Relaxed structures from a DFT study of these cases:
- a 2-atom Ru cluster on bare CoSi2(111), ending in a Si-Co-Si trilayer
- a single Ru adatom on bare CoSi2(111), ending in a Si-Co-Si trilayer
- a 3-atom Ru cluster on bare CoSi2(111), ending in a Si-Co-Si trilayer
- a 4-atom Ru cluster on bare CoSi2(111), ending in a Si-Co-Si trilayer
- a 5-atom Ru cluster on bare CoSi2(111), ending in a Si-Co-Si trilayer
- a 6-atom Ru cluster on bare CoSi2(111), ending in a Si-Co-Si trilayer

They can include metastable forms and reference structures, such as a clean host or a free molecule. Learned potentials proposed many of the starting structures, and made any amorphous part.

A slab (Co27RuSi54, net moment 1.4 μB), relaxed in r2SCAN+rVV10 with the first 27 atoms held:
82
Lattice="11.2586 0 0 -5.6293 9.7502 0 0 0 26.1" pbc="T T F"
Si 0 0 2
Si 3.753 0 2
Si 7.506 0 2
Si -1.876 3.25 2
Si 1.876 3.25 2
Si 5.629 3.25 2
Si -3.753 6.5 2
Si 0 6.5 2
Si 3.753 6.5 2
Co 0 2.167 2.766
Co 3.753 2.167 2.766
Co 7.506 2.167 2.766
Co -1.876 5.417 2.766
Co 1.876 5.417 2.766
Co 5.629 5.417 2.766
Co -3.753 8.667 2.766
Co 0 8.667 2.766
Co 3.753 8.667 2.766
Si 1.876 1.083 3.532
Si 5.629 1.083 3.532
Si 9.382 1.083 3.532
Si 0 4.333 3.532
Si 3.753 4.333 3.532
Si 7.506 4.333 3.532
Si -1.876 7.584 3.532
Si 1.876 7.584 3.532
Si 5.629 7.584 3.532
Si -0.006 2.17 5.045
Si 3.742 2.173 5.044
Si 7.497 2.171 5.047
Si -1.885 5.422 5.045
Si 1.87 5.42 5.045
Si 5.625 5.417 5.036
Si -3.755 8.671 5.036
Si -0.008 8.672 5.047
Si 3.747 8.67 5.036
Co 1.869 1.079 5.845
Co 9.371 1.079 5.846
Co -0.009 4.338 5.834
Co 3.753 4.342 5.845
Co 7.491 4.341 5.846
Co -1.89 7.592 5.846
Co 1.875 7.595 5.846
Co 5.618 1.09 5.851
Co 5.623 7.587 5.861
Si 3.742 0.004 6.639
Si 7.493 0.007 6.636
Si 1.871 3.253 6.621
Si 5.62 3.257 6.639
Si 9.368 3.253 6.624
Si -0.01 6.511 6.624
Si -0.011 0.037 6.654
Si -3.736 6.49 6.655
Si 3.715 6.491 6.653
Si 5.616 7.59 8.037
Si 1.842 1.082 8.143
Si 5.615 1.091 8.146
Si 9.391 1.083 8.14
Si -0.013 4.341 8.127
Si 3.737 4.363 8.143
Si 7.497 4.361 8.142
Si -1.904 7.577 8.142
Si 1.881 7.575 8.14
Co 3.731 0.004 8.941
Co 7.501 0.003 8.937
Co 9.356 3.249 8.918
Co 1.875 3.251 8.912
Co 5.615 3.267 8.941
Co -0.012 6.523 8.918
Co 11.244 0.012 8.986
Co 3.735 6.506 8.986
Co 7.497 6.505 8.986
Si -0.013 2.205 9.553
Si 3.741 2.174 9.558
Si 7.48 2.172 9.564
Si -1.867 5.411 9.552
Si 1.837 5.409 9.554
Si -0.017 8.687 9.564
Si 5.617 5.295 9.808
Si -3.653 8.738 9.809
Si 3.62 8.743 9.814
Ru 5.611 7.595 10.341

A slab (Co27RuSi54, net moment 2.4 μB), relaxed in r2SCAN+rVV10 with the first 27 atoms held:
82
Lattice="11.2586 0 0 -5.6293 9.7502 0 0 0 26.1" pbc="T T F"
Si 0 0 2
Si 3.753 0 2
Si 7.506 0 2
Si -1.876 3.25 2
Si 1.876 3.25 2
Si 5.629 3.25 2
Si -3.753 6.5 2
Si 0 6.5 2
Si 3.753 6.5 2
Co 0 2.167 2.766
Co 3.753 2.167 2.766
Co 7.506 2.167 2.766
Co -1.876 5.417 2.766
Co 1.876 5.417 2.766
Co 5.629 5.417 2.766
Co -3.753 8.667 2.766
Co 0 8.667 2.766
Co 3.753 8.667 2.766
Si 1.876 1.083 3.532
Si 5.629 1.083 3.532
Si 9.382 1.083 3.532
Si 0 4.333 3.532
Si 3.753 4.333 3.532
Si 7.506 4.333 3.532
Si -1.876 7.584 3.532
Si 1.876 7.584 3.532
Si 5.629 7.584 3.532
Si 0.004 2.169 5.026
Si 3.753 2.166 5.033
Si 7.502 2.169 5.026
Si -1.876 5.415 5.036
Si 1.876 5.417 5.033
Si 5.629 5.417 5.033
Si -3.755 8.668 5.036
Si 0.001 8.668 5.037
Si 3.753 8.662 5.026
Co -1.877 7.583 5.839
Co 1.872 1.09 5.852
Co 5.634 1.09 5.852
Co 9.382 1.083 5.857
Co 0.004 4.326 5.852
Co 3.753 4.333 5.856
Co 7.502 4.326 5.852
Co 1.885 7.583 5.852
Co 5.621 7.583 5.852
Si 3.753 0.004 6.646
Si 0.004 6.498 6.646
Si 7.502 6.498 6.646
Si 1.877 3.25 6.667
Si -1.876 3.276 6.672
Si 5.629 3.25 6.667
Si 3.753 6.5 6.667
Si -5.606 9.737 6.672
Si 1.854 9.737 6.672
Si 9.381 1.083 8.049
Si 1.859 1.068 8.144
Si 5.646 1.068 8.144
Si -0.022 4.326 8.144
Si 3.752 4.334 8.148
Si 7.527 4.326 8.144
Si -1.877 7.584 8.131
Si 1.871 7.606 8.144
Si 5.634 7.606 8.144
Co 3.752 0.016 8.932
Co 0.012 6.493 8.932
Co 7.492 6.492 8.932
Co 7.508 0.001 8.998
Co 11.255 0.002 8.997
Co 1.868 3.246 8.965
Co 5.636 3.246 8.965
Co 9.382 3.247 8.998
Co 3.752 6.509 8.965
Si 3.752 2.172 9.588
Si -1.877 5.444 9.579
Si 1.88 5.415 9.588
Si 5.624 5.415 9.588
Si -3.73 8.653 9.579
Si -0.024 8.653 9.579
Si 0.113 2.232 9.83
Si 7.392 2.232 9.828
Si 3.752 8.536 9.83
Ru 9.382 1.084 10.384

A slab (Co27RuSi54, net moment 2.4 μB), relaxed in r2SCAN+rVV10 with the first 27 atoms held:
82
Lattice="11.2586 0 0 -5.6293 9.7502 0 0 0 26.1" pbc="T T F"
Si 0 0 2
Si 3.753 0 2
Si 7.506 0 2
Si -1.876 3.25 2
Si 1.876 3.25 2
Si 5.629 3.25 2
Si -3.753 6.5 2
Si 0 6.5 2
Si 3.753 6.5 2
Co 0 2.167 2.766
Co 3.753 2.167 2.766
Co 7.506 2.167 2.766
Co -1.876 5.417 2.766
Co 1.876 5.417 2.766
Co 5.629 5.417 2.766
Co -3.753 8.667 2.766
Co 0 8.667 2.766
Co 3.753 8.667 2.766
Si 1.876 1.083 3.532
Si 5.629 1.083 3.532
Si 9.382 1.083 3.532
Si 0 4.333 3.532
Si 3.753 4.333 3.532
Si 7.506 4.333 3.532
Si -1.876 7.584 3.532
Si 1.876 7.584 3.532
Si 5.629 7.584 3.532
Si 0 2.165 5.037
Si 3.754 2.166 5.034
Si 7.507 2.166 5.034
Si -1.877 5.417 5.037
Si 1.878 5.417 5.037
Si 5.63 5.411 5.026
Si -3.748 8.669 5.026
Si 0.001 8.666 5.034
Si 3.748 8.669 5.026
Co 0.001 4.333 5.839
Co 1.881 1.076 5.853
Co 5.631 1.083 5.855
Co 9.379 1.075 5.853
Co 3.762 4.333 5.853
Co 7.498 4.333 5.853
Co -1.88 7.59 5.853
Co 1.882 7.59 5.853
Co 5.63 7.583 5.859
Si 1.881 3.247 6.647
Si 9.379 3.247 6.647
Si 0.001 6.504 6.647
Si 0.001 0.027 6.672
Si 3.755 0 6.668
Si 7.506 0 6.669
Si 5.63 3.248 6.668
Si -3.728 6.486 6.672
Si 3.73 6.486 6.672
Si 5.631 7.582 8.048
Si 1.856 1.076 8.147
Si 9.405 1.075 8.147
Si 0.001 4.333 8.133
Si 3.749 4.355 8.147
Si 7.512 4.355 8.147
Si -1.892 7.567 8.147
Si 1.895 7.567 8.147
Si 5.631 1.082 8.151
Co 1.892 3.241 8.935
Co 9.369 3.241 8.934
Co 0.001 6.516 8.934
Co 5.63 3.257 8.968
Co -3.753 6.5 9.001
Co 3.756 6.5 9.002
Co -5.628 9.747 9.002
Co -1.882 9.746 8.968
Co 1.884 9.746 8.969
Si 0.001 2.195 9.581
Si 3.759 2.163 9.593
Si 7.502 2.164 9.592
Si -1.85 5.401 9.582
Si 1.853 5.401 9.581
Si 0.001 8.671 9.592
Si 5.632 5.282 9.828
Si -3.635 8.732 9.829
Si 3.638 8.733 9.831
Ru 5.63 7.583 10.38

A slab (Co27RuSi54), relaxed in RPBE with the first 27 atoms held:
82
Lattice="11.2586 0 0 -5.6293 9.7502 0 0 0 26.1" pbc="T T F"
Si 0 0 2
Si 3.753 0 2
Si 7.506 0 2
Si -1.876 3.25 2
Si 1.876 3.25 2
Si 5.629 3.25 2
Si -3.753 6.5 2
Si 0 6.5 2
Si 3.753 6.5 2
Co 0 2.167 2.766
Co 3.753 2.167 2.766
Co 7.506 2.167 2.766
Co -1.876 5.417 2.766
Co 1.876 5.417 2.766
Co 5.629 5.417 2.766
Co -3.753 8.667 2.766
Co 0 8.667 2.766
Co 3.753 8.667 2.766
Si 1.876 1.083 3.532
Si 5.629 1.083 3.532
Si 9.382 1.083 3.532
Si 0 4.333 3.532
Si 3.753 4.333 3.532
Si 7.506 4.333 3.532
Si -1.876 7.584 3.532
Si 1.876 7.584 3.532
Si 5.629 7.584 3.532
Si 0 2.165 5.062
Si 3.753 2.166 5.063
Si 7.505 2.166 5.063
Si -1.877 5.417 5.062
Si 1.877 5.417 5.062
Si 5.629 5.415 5.058
Si -3.752 8.668 5.058
Si 0 8.668 5.063
Si 3.751 8.668 5.058
Co 1.879 1.076 5.923
Co 5.629 1.083 5.934
Co 9.379 1.076 5.923
Co 0 4.333 5.914
Co 3.76 4.335 5.923
Co 7.498 4.335 5.922
Co -1.882 7.59 5.923
Co 1.882 7.59 5.923
Co 5.629 7.583 5.954
Si 0 0.029 6.788
Si 3.751 -0.001 6.784
Si 7.507 -0.001 6.784
Si 1.881 3.247 6.771
Si 9.377 3.247 6.77
Si 5.629 3.252 6.784
Si -3.728 6.485 6.788
Si 0 6.506 6.77
Si 3.727 6.485 6.788
Si 0 4.333 8.249
Si 5.63 7.583 8.198
Si 1.852 1.076 8.259
Si 5.629 1.083 8.272
Si 9.406 1.076 8.259
Si 3.747 4.358 8.259
Si 7.511 4.358 8.259
Si -1.895 7.566 8.259
Si 1.894 7.566 8.259
Co 1.9 3.236 9.105
Co 9.358 3.236 9.105
Co 5.629 3.267 9.127
Co 0 6.527 9.105
Co -1.891 9.742 9.127
Co 1.891 9.742 9.127
Co 0 0.008 9.168
Co -3.746 6.496 9.168
Co 3.746 6.496 9.168
Si 0 2.214 9.79
Si 3.767 2.159 9.804
Si 7.491 2.159 9.804
Si -1.835 5.393 9.79
Si 1.835 5.393 9.79
Si 0 8.683 9.804
Si 5.63 5.282 10.05
Si -3.636 8.733 10.05
Si 3.636 8.734 10.051
Ru 5.629 7.584 10.575

A slab (Co27Ru2Si54, net moment 3.3 μB), relaxed in r2SCAN+rVV10 with the first 27 atoms held:
83
Lattice="11.2586 0 0 -5.6293 9.7502 0 0 0 26.1" pbc="T T F"
Si 0 0 2
Si 3.753 0 2
Si 7.506 0 2
Si -1.876 3.25 2
Si 1.876 3.25 2
Si 5.629 3.25 2
Si -3.753 6.5 2
Si 0 6.5 2
Si 3.753 6.5 2
Co 0 2.167 2.766
Co 3.753 2.167 2.766
Co 7.506 2.167 2.766
Co -1.876 5.417 2.766
Co 1.876 5.417 2.766
Co 5.629 5.417 2.766
Co -3.753 8.667 2.766
Co 0 8.667 2.766
Co 3.753 8.667 2.766
Si 1.876 1.083 3.532
Si 5.629 1.083 3.532
Si 9.382 1.083 3.532
Si 0 4.333 3.532
Si 3.753 4.333 3.532
Si 7.506 4.333 3.532
Si -1.876 7.584 3.532
Si 1.876 7.584 3.532
Si 5.629 7.584 3.532
Si 0.002 2.162 5.042
Si 3.746 2.163 5.042
Si -1.872 5.41 5.047
Si 1.873 5.416 5.042
Si 5.619 5.412 5.046
Si -3.756 8.657 5.037
Si -0.006 8.665 5.045
Si 3.754 8.666 5.046
Si 7.502 2.17 5.05
Co 1.872 1.074 5.831
Co 5.62 1.089 5.843
Co 9.381 1.091 5.845
Co -1.886 7.578 5.84
Co 1.872 7.584 5.841
Co 5.629 7.576 5.839
Co 0.003 4.327 5.857
Co 3.74 4.327 5.855
Co 7.501 4.343 5.85
Si 7.498 0.003 6.623
Si 1.869 3.242 6.625
Si 5.623 3.256 6.622
Si 9.372 3.258 6.626
Si -3.76 6.513 6.642
Si -0.009 6.507 6.626
Si 3.745 6.505 6.627
Si -1.881 9.746 6.628
Si 5.618 9.745 6.627
Si 1.867 1.053 8.091
Si 5.616 1.067 8.137
Si 9.381 1.066 8.137
Si 3.742 4.343 8.15
Si 7.498 4.357 8.147
Si -1.87 7.586 8.123
Si 1.87 7.582 8.138
Si 5.607 7.586 8.122
Si -0.005 4.344 8.151
Co 7.497 0.001 8.922
Co 1.867 3.206 8.925
Co 5.631 3.246 8.923
Co 9.362 3.244 8.928
Co -0.015 6.504 8.93
Co 3.751 6.503 8.931
Co -3.762 6.547 8.958
Co -1.887 9.733 8.962
Co 5.621 9.731 8.959
Si -0.045 2.245 9.642
Si 3.778 2.243 9.634
Si 7.49 2.155 9.552
Si -1.893 5.414 9.569
Si 1.865 5.421 9.566
Si 5.621 5.412 9.569
Si 0.021 8.664 9.599
Si 3.707 8.662 9.601
Si -3.762 8.625 9.762
Ru 0.705 0.583 11.146
Ru 3.015 0.594 11.146

A slab (Co27Ru2Si54), relaxed in r2SCAN+rVV10 with the first 27 atoms held:
83
Lattice="11.2586 0 0 -5.6293 9.7502 0 0 0 26.1" pbc="T T F"
Si 0 0 2
Si 3.753 0 2
Si 7.506 0 2
Si -1.876 3.25 2
Si 1.876 3.25 2
Si 5.629 3.25 2
Si -3.753 6.5 2
Si 0 6.5 2
Si 3.753 6.5 2
Co 0 2.167 2.766
Co 3.753 2.167 2.766
Co 7.506 2.167 2.766
Co -1.876 5.417 2.766
Co 1.876 5.417 2.766
Co 5.629 5.417 2.766
Co -3.753 8.667 2.766
Co 0 8.667 2.766
Co 3.753 8.667 2.766
Si 1.876 1.083 3.532
Si 5.629 1.083 3.532
Si 9.382 1.083 3.532
Si 0 4.333 3.532
Si 3.753 4.333 3.532
Si 7.506 4.333 3.532
Si -1.876 7.584 3.532
Si 1.876 7.584 3.532
Si 5.629 7.584 3.532
Si 0.005 2.172 5.044
Si 3.744 2.168 5.03
Si 7.488 2.163 5.038
Si -1.887 5.411 4.961
Si 1.872 5.411 5.043
Si 5.62 5.414 5.048
Si -3.756 8.676 5.043
Si -0.018 8.676 5.037
Si 3.747 8.68 5.026
Co 5.622 1.079 5.847
Co 3.745 4.333 5.845
Co 1.888 7.609 5.826
Co 1.87 1.085 5.852
Co 9.382 1.066 5.857
Co 7.54 4.347 5.863
Co -0.051 4.361 5.883
Co -1.891 7.538 5.891
Co 5.605 7.612 5.853
Si 5.606 3.239 6.64
Si 9.371 3.165 6.595
Si 1.858 3.254 6.643
Si 0.088 6.548 6.609
Si 3.742 6.505 6.634
Si 7.4 6.53 6.621
Si 0.003 0.011 6.662
Si 3.742 0.027 6.654
Si 7.499 0.008 6.652
Co -1.87 5.408 7.352
Si 1.893 1.087 8.143
Si 5.597 1.077 8.136
Si 7.359 4.213 8.111
Si 3.729 4.318 8.133
Si 1.858 7.603 8.13
Si -1.842 7.704 8.111
Si 9.38 1.125 8.169
Si 0.067 4.319 8.185
Si 5.606 7.589 8.172
Co -1.924 3.372 8.916
Co -0.019 6.498 8.899
Co 3.711 6.52 8.918
Co 0.002 0.027 8.966
Co 3.744 0.041 9.004
Co 7.513 0.023 8.952
Co 1.855 3.238 8.971
Co 5.588 3.205 8.999
Ru 7.556 6.38 9.031
Si -0.059 2.2 9.59
Si 3.708 2.198 9.645
Si 7.51 2.16 9.595
Si 1.881 5.428 9.554
Si 5.482 5.389 9.621
Si 3.748 8.673 9.574
Si 0.128 8.697 9.736
Si -3.869 8.726 9.856
Si -1.645 5.341 10.017
Ru -1.824 7.67 10.473

A slab (Co27Ru2Si54, net moment 2.2 μB), relaxed in r2SCAN+rVV10 with the first 27 atoms held:
83
Lattice="11.2586 0 0 -5.6293 9.7502 0 0 0 26.1" pbc="T T F"
Si 0 0 2
Si 3.753 0 2
Si 7.506 0 2
Si -1.876 3.25 2
Si 1.876 3.25 2
Si 5.629 3.25 2
Si -3.753 6.5 2
Si 0 6.5 2
Si 3.753 6.5 2
Co 0 2.167 2.766
Co 3.753 2.167 2.766
Co 7.506 2.167 2.766
Co -1.876 5.417 2.766
Co 1.876 5.417 2.766
Co 5.629 5.417 2.766
Co -3.753 8.667 2.766
Co 0 8.667 2.766
Co 3.753 8.667 2.766
Si 1.876 1.083 3.532
Si 5.629 1.083 3.532
Si 9.382 1.083 3.532
Si 0 4.333 3.532
Si 3.753 4.333 3.532
Si 7.506 4.333 3.532
Si -1.876 7.584 3.532
Si 1.876 7.584 3.532
Si 5.629 7.584 3.532
Si -0.004 2.171 5.038
Si 3.745 2.163 5.027
Si 7.505 2.167 5.031
Si -1.865 5.421 5.031
Si 1.853 5.43 5.023
Si 5.628 5.425 5.027
Si -3.755 8.668 5.032
Si 0.003 8.654 5.032
Si 3.748 8.669 5.038
Co 5.624 1.071 5.837
Co 3.728 4.347 5.834
Co 7.513 4.344 5.837
Co 1.879 1.087 5.855
Co 9.375 1.088 5.852
Co 0.006 4.34 5.873
Co -1.878 7.585 5.86
Co 1.875 7.574 5.873
Co 5.627 7.58 5.854
Si 5.639 3.244 6.591
Si 3.751 -0.001 6.665
Si 11.256 0.002 6.66
Si 1.851 3.231 6.678
Si -1.876 3.256 6.654
Si -3.753 6.502 6.664
Si -0.007 6.505 6.68
Si 3.757 6.531 6.678
Si 1.872 9.746 6.653
Si 3.741 4.34 8.01
Si 1.859 1.093 8.143
Si 5.631 1.098 8.113
Si 9.376 1.087 8.148
Si 7.493 4.325 8.113
Si 5.612 7.595 8.143
Si 0.023 4.307 8.17
Si -1.886 7.59 8.157
Si 1.912 7.576 8.17
Co 7.481 0.009 8.946
Co 5.596 3.268 8.888
Co 9.361 3.269 8.947
Co 3.747 0.029 8.973
Co 1.906 3.218 9.033
Co 0.001 6.501 8.978
Co 3.797 6.489 9.032
Co 7.478 6.492 8.972
Co -5.626 9.749 8.953
Si -0.032 2.162 9.58
Si -1.89 5.433 9.588
Si -3.745 8.663 9.591
Si -0.02 8.672 9.589
Si 3.742 8.697 9.58
Si 7.485 2.178 9.665
Si 1.757 5.485 9.801
Si 3.854 1.977 9.976
Si 5.849 5.421 9.976
Ru 3.769 4.324 10.319
Ru 5.835 3.14 11.222

A slab (Co27Ru2Si54, net moment 1.7 μB), relaxed in r2SCAN+rVV10 with the first 27 atoms held:
83
Lattice="11.2586 0 0 -5.6293 9.7502 0 0 0 26.1" pbc="T T F"
Si 0 0 2
Si 3.753 0 2
Si 7.506 0 2
Si -1.876 3.25 2
Si 1.876 3.25 2
Si 5.629 3.25 2
Si -3.753 6.5 2
Si 0 6.5 2
Si 3.753 6.5 2
Co 0 2.167 2.766
Co 3.753 2.167 2.766
Co 7.506 2.167 2.766
Co -1.876 5.417 2.766
Co 1.876 5.417 2.766
Co 5.629 5.417 2.766
Co -3.753 8.667 2.766
Co 0 8.667 2.766
Co 3.753 8.667 2.766
Si 1.876 1.083 3.532
Si 5.629 1.083 3.532
Si 9.382 1.083 3.532
Si 0 4.333 3.532
Si 3.753 4.333 3.532
Si 7.506 4.333 3.532
Si -1.876 7.584 3.532
Si 1.876 7.584 3.532
Si 5.629 7.584 3.532
Si 0.013 2.171 5.037
Si 3.748 2.165 5.022
Si 7.495 2.154 5.032
Si -1.883 5.403 4.959
Si 1.879 5.41 5.036
Si 5.624 5.413 5.04
Si -3.752 8.674 5.036
Si -0.012 8.674 5.031
Si 3.756 8.675 5.014
Co 3.751 4.33 5.849
Co 1.896 7.606 5.83
Co 1.878 1.081 5.856
Co 5.624 1.075 5.854
Co 9.396 1.059 5.857
Co 7.544 4.341 5.863
Co -0.043 4.357 5.886
Co -1.89 7.532 5.895
Co 5.612 7.608 5.862
Si 9.379 3.157 6.606
Si 0.095 6.545 6.62
Si 7.404 6.52 6.641
Si 0.012 0.004 6.686
Si 3.748 0.017 6.672
Si 7.51 0.008 6.667
Si 1.867 3.246 6.659
Si 5.61 3.233 6.656
Si 3.75 6.5 6.659
Co -1.857 5.405 7.361
Si 1.904 1.084 8.144
Si 5.605 1.075 8.141
Si 7.368 4.202 8.101
Si 3.738 4.315 8.137
Si 1.866 7.601 8.131
Si -1.847 7.689 8.121
Si 9.392 1.119 8.169
Si 0.08 4.319 8.188
Si 5.613 7.586 8.177
Co -1.918 3.37 8.925
Co -0.012 6.498 8.911
Co 3.715 6.518 8.941
Co 0.012 0.025 8.989
Co 3.753 0.033 9.02
Co 7.528 0.02 8.964
Co 1.865 3.231 8.983
Co 5.605 3.204 9.021
Ru 7.561 6.357 9.05
Si 7.526 2.147 9.615
Si -0.048 2.197 9.607
Si 1.891 5.419 9.577
Si 3.76 8.661 9.598
Si 3.721 2.196 9.666
Si 5.475 5.386 9.652
Si 0.152 8.7 9.751
Si -3.87 8.7 9.863
Si -1.635 5.332 10.023
Ru -1.802 7.669 10.496

A slab (Co27Ru2Si54), relaxed in RPBE with the first 27 atoms held:
83
Lattice="11.2586 0 0 -5.6293 9.7502 0 0 0 26.1" pbc="T T F"
Si 0 0 2
Si 3.753 0 2
Si 7.506 0 2
Si -1.876 3.25 2
Si 1.876 3.25 2
Si 5.629 3.25 2
Si -3.753 6.5 2
Si 0 6.5 2
Si 3.753 6.5 2
Co 0 2.167 2.766
Co 3.753 2.167 2.766
Co 7.506 2.167 2.766
Co -1.876 5.417 2.766
Co 1.876 5.417 2.766
Co 5.629 5.417 2.766
Co -3.753 8.667 2.766
Co 0 8.667 2.766
Co 3.753 8.667 2.766
Si 1.876 1.083 3.532
Si 5.629 1.083 3.532
Si 9.382 1.083 3.532
Si 0 4.333 3.532
Si 3.753 4.333 3.532
Si 7.506 4.333 3.532
Si -1.876 7.584 3.532
Si 1.876 7.584 3.532
Si 5.629 7.584 3.532
Si -0.011 2.177 5.062
Si 3.739 2.163 5.058
Si 7.5 2.17 5.061
Si -1.863 5.432 5.062
Si 1.84 5.438 5.051
Si 5.626 5.43 5.058
Si -0.007 8.648 5.062
Si -3.754 8.667 5.056
Si 3.738 8.671 5.062
Co 1.865 1.083 5.91
Co 5.618 1.066 5.902
Co 9.37 1.09 5.922
Co 3.716 4.355 5.896
Co 7.515 4.352 5.902
Co 5.624 7.593 5.91
Co 0.003 4.345 5.957
Co -1.89 7.591 5.962
Co 1.868 7.575 5.957
Si 5.631 3.249 6.682
Si 3.74 0.012 6.789
Si 11.246 0.007 6.783
Si 1.853 3.23 6.777
Si -1.879 3.258 6.778
Si -0.018 6.511 6.812
Si 3.758 6.531 6.777
Si 7.489 6.505 6.789
Si 1.868 9.748 6.778
Si 3.702 4.363 8.141
Si 1.834 1.084 8.224
Si 5.633 1.111 8.217
Si 7.483 4.317 8.217
Si 5.608 7.62 8.224
Si 9.377 1.086 8.262
Si 0.03 4.3 8.303
Si -1.918 7.608 8.311
Si 1.92 7.574 8.303
Co 5.545 3.299 8.986
Co 7.475 0.022 9.11
Co 9.348 3.266 9.11
Co -5.623 9.747 9.146
Co 3.726 0.101 9.163
Co 1.929 3.181 9.177
Co -0.015 6.509 9.154
Co 3.839 6.489 9.177
Co 7.406 6.474 9.164
Si -0.047 2.177 9.804
Si -1.918 5.428 9.796
Si -3.741 8.66 9.811
Si -0.031 8.697 9.796
Si 3.72 8.703 9.804
Si 7.435 2.208 9.879
Si 1.758 5.485 9.986
Si 4.053 1.968 10.342
Si 5.952 5.256 10.341
Ru 3.769 4.324 10.538
Ru 5.91 3.088 11.483

A slab (Co27Ru3Si54, net moment 1.6 μB), relaxed in r2SCAN+rVV10 with the first 27 atoms held:
84
Lattice="11.2586 0 0 -5.6293 9.7502 0 0 0 26.1" pbc="T T F"
Si 0 0 2
Si 3.753 0 2
Si 7.506 0 2
Si -1.876 3.25 2
Si 1.876 3.25 2
Si 5.629 3.25 2
Si -3.753 6.5 2
Si 0 6.5 2
Si 3.753 6.5 2
Co 0 2.167 2.766
Co 3.753 2.167 2.766
Co 7.506 2.167 2.766
Co -1.876 5.417 2.766
Co 1.876 5.417 2.766
Co 5.629 5.417 2.766
Co -3.753 8.667 2.766
Co 0 8.667 2.766
Co 3.753 8.667 2.766
Si 1.876 1.083 3.532
Si 5.629 1.083 3.532
Si 9.382 1.083 3.532
Si 0 4.333 3.532
Si 3.753 4.333 3.532
Si 7.506 4.333 3.532
Si -1.876 7.584 3.532
Si 1.876 7.584 3.532
Si 5.629 7.584 3.532
Si 0.001 2.163 5.038
Si 3.77 2.156 5.032
Si 7.505 2.162 5.045
Si -1.846 5.399 5.02
Si 1.88 5.417 5.038
Si 5.583 5.391 5.01
Si -3.753 8.72 5.01
Si 0.004 8.67 5.045
Si 3.685 8.706 5.031
Co 1.889 1.075 5.848
Co 3.766 4.327 5.848
Co 5.561 7.623 5.795
Co 5.653 1.07 5.871
Co 9.372 1.091 5.875
Co -0.012 4.34 5.854
Co 7.506 4.362 5.913
Co -1.9 7.569 5.91
Co 1.864 7.588 5.875
Si 7.414 6.554 6.222
Si 1.873 3.252 6.595
Si 3.72 6.484 6.65
Si -0.003 0.036 6.65
Si 3.773 0.047 6.671
Si -1.837 3.223 6.676
Si 5.598 3.208 6.672
Si 0.043 6.479 6.675
Si 1.892 9.741 6.743
Si 5.619 7.589 8
Si 1.916 1.072 8.12
Si 7.507 4.039 8.098
Si 0.017 4.323 8.133
Si 3.782 4.303 8.12
Si -1.624 7.727 8.096
Si 9.409 1.047 8.187
Si 5.679 1.053 8.187
Si 1.92 7.578 8.187
Co -3.504 6.353 8.369
Co 1.89 3.241 8.863
Co 3.82 0.03 9.038
Co -1.837 3.195 9.035
Co 5.635 3.174 9.039
Co 0.065 6.491 9.034
Co 3.796 6.477 8.981
Co -5.589 9.723 8.981
Co 1.921 9.724 9.098
Si 0.08 2.152 9.54
Si 1.928 5.354 9.539
Si 3.703 2.194 9.578
Si 3.829 8.621 9.697
Si 7.531 2.149 9.8
Si 0.027 8.651 9.798
Si 5.255 5.143 9.986
Si -1.451 5.17 10.015
Si -3.704 9.127 9.985
Ru 6.128 7.294 10.177
Ru 7.527 4.708 10.285
Ru -2.194 7.375 10.283

A slab (Co27Ru3Si54, net moment 1.3 μB), relaxed in r2SCAN+rVV10 with the first 27 atoms held:
84
Lattice="11.2586 0 0 -5.6293 9.7502 0 0 0 26.1" pbc="T T F"
Si 0 0 2
Si 3.753 0 2
Si 7.506 0 2
Si -1.876 3.25 2
Si 1.876 3.25 2
Si 5.629 3.25 2
Si -3.753 6.5 2
Si 0 6.5 2
Si 3.753 6.5 2
Co 0 2.167 2.766
Co 3.753 2.167 2.766
Co 7.506 2.167 2.766
Co -1.876 5.417 2.766
Co 1.876 5.417 2.766
Co 5.629 5.417 2.766
Co -3.753 8.667 2.766
Co 0 8.667 2.766
Co 3.753 8.667 2.766
Si 1.876 1.083 3.532
Si 5.629 1.083 3.532
Si 9.382 1.083 3.532
Si 0 4.333 3.532
Si 3.753 4.333 3.532
Si 7.506 4.333 3.532
Si -1.876 7.584 3.532
Si 1.876 7.584 3.532
Si 5.629 7.584 3.532
Si -0.001 2.165 5.032
Si 3.748 2.166 5.026
Si 7.506 2.166 5.028
Si -1.866 5.431 5.032
Si 1.87 5.421 5.031
Si 5.627 5.422 5.026
Si -3.746 8.663 5.035
Si -0.007 8.65 5.032
Si 3.754 8.668 5.032
Co 1.884 1.085 5.845
Co 3.749 4.336 5.839
Co 5.632 7.576 5.845
Co 5.627 1.069 5.852
Co 9.372 1.089 5.856
Co -0.004 4.337 5.855
Co 7.517 4.343 5.852
Co -1.875 7.583 5.884
Co 1.872 7.585 5.855
Si -0.001 0 6.637
Si 1.873 3.254 6.64
Si 5.611 3.261 6.619
Si 3.748 6.501 6.64
Si -1.854 3.24 6.671
Si -3.759 6.521 6.681
Si 0.003 6.498 6.669
Si -1.897 9.745 6.681
Si 1.896 9.735 6.671
Si 5.626 1.117 8.046
Si 7.476 4.319 8.046
Si 1.884 1.071 8.13
Si 9.38 1.085 8.141
Si -0.022 4.333 8.147
Si 3.769 4.324 8.11
Si 1.866 7.603 8.146
Si 5.643 7.583 8.13
Si -1.915 7.605 8.176
Co 11.255 0.002 8.922
Co 1.872 3.256 8.933
Co 5.625 3.252 8.94
Co 3.745 6.502 8.933
Co 3.748 0.029 9.024
Co 7.509 0.008 8.998
Co 9.377 3.243 8.998
Co -0.017 6.51 8.98
Co 7.478 6.489 9.024
Si 0.009 2.156 9.542
Si 3.767 8.664 9.541
Si 1.877 5.417 9.552
Si -3.779 8.681 9.562
Si -1.767 5.462 9.779
Si 0.016 8.55 9.779
Si 3.635 2.355 9.887
Si 5.407 5.425 9.887
Si 7.706 2.051 9.971
Ru 5.591 1.093 10.379
Ru 7.478 4.362 10.379
Ru 5.315 3.433 11.364
